Relaxed crystal structures

Zr2Ni (Cmcm), relaxed in r2SCAN:
{"group": "Cmcm", "cell": {"a": 3.324, "b": 15.818, "c": 4.311}, "sites": [["Zr", "4c", 0, 0.0864, 0.25], ["Zr", "4c", 0, 0.2946, 0.25], ["Ni", "4c", 0, 0.4592, 0.25]]}

Zr3Ni (Cmcm), no spin, relaxed in r2SCAN:
{"group": "Cmcm", "cell": {"a": 3.31, "b": 22.283, "c": 4.342}, "sites": [["Zr", "4c", 0, 0.0612, 0.25], ["Zr", "4c", 0, 0.3557, 0.25], ["Zr", "4c", 0, 0.2126, 0.25], ["Ni", "4c", 0, 0.4711, 0.25]]}

Zr3Ni2 (Cmmm), relaxed in r2SCAN:
{"group": "Cmmm", "cell": {"a": 4.254, "b": 12.435, "c": 3.427}, "sites": [["Zr", "2a", 0, 0, 0], ["Zr", "4j", 0, 0.3614, 0.5], ["Ni", "4i", 0, 0.2003, 0]]}

ZrNi (Pm-3m), no spin, relaxed in r2SCAN:
{"group": "Pm-3m", "cell": {"a": 3.193}, "sites": [["Zr", "1a", 0, 0, 0], ["Ni", "1b", 0.5, 0.5, 0.5]]}

Zr9Ni8 (Immm), relaxed in r2SCAN:
{"group": "Immm", "cell": {"a": 4.046, "b": 43.882, "c": 3.265}, "sites": [["Zr", "2a", 0, 0, 0], ["Zr", "4h", 0, 0.1104, 0.5], ["Zr", "4g", 0, 0.2244, 0], ["Zr", "4h", 0, 0.3387, 0.5], ["Zr", "4g", 0, 0.4534, 0], ["Ni", "4g", 0, 0.061, 0], ["Ni", "4h", 0, 0.1739, 0.5], ["Ni", "4g", 0, 0.2881, 0], ["Ni", "4h", 0, 0.4025, 0.5]]}

Zr11Ni8 (Immm), relaxed in r2SCAN:
{"group": "Immm", "cell": {"a": 4.068, "b": 50.595, "c": 3.259}, "sites": [["Zr", "2a", 0, 0, 0], ["Zr", "4g", 0, 0.4671, 0], ["Zr", "4h", 0, 0.3709, 0.5], ["Zr", "4g", 0, 0.2721, 0], ["Zr", "4h", 0, 0.1732, 0.5], ["Zr", "4g", 0, 0.0739, 0], ["Ni", "4g", 0, 0.4136, 0], ["Ni", "4h", 0, 0.3158, 0.5], ["Ni", "4g", 0, 0.217, 0], ["Ni", "4h", 0, 0.1181, 0.5]]}

Zr5Ni2 (Cmmm), no spin, relaxed in r2SCAN:
{"group": "Cmmm", "cell": {"a": 4.291, "b": 19.248, "c": 3.318}, "sites": [["Zr", "2a", 0, 0, 0], ["Zr", "4j", 0, 0.4184, 0.5], ["Zr", "4i", 0, 0.1788, 0], ["Ni", "4j", 0, 0.2837, 0.5]]}
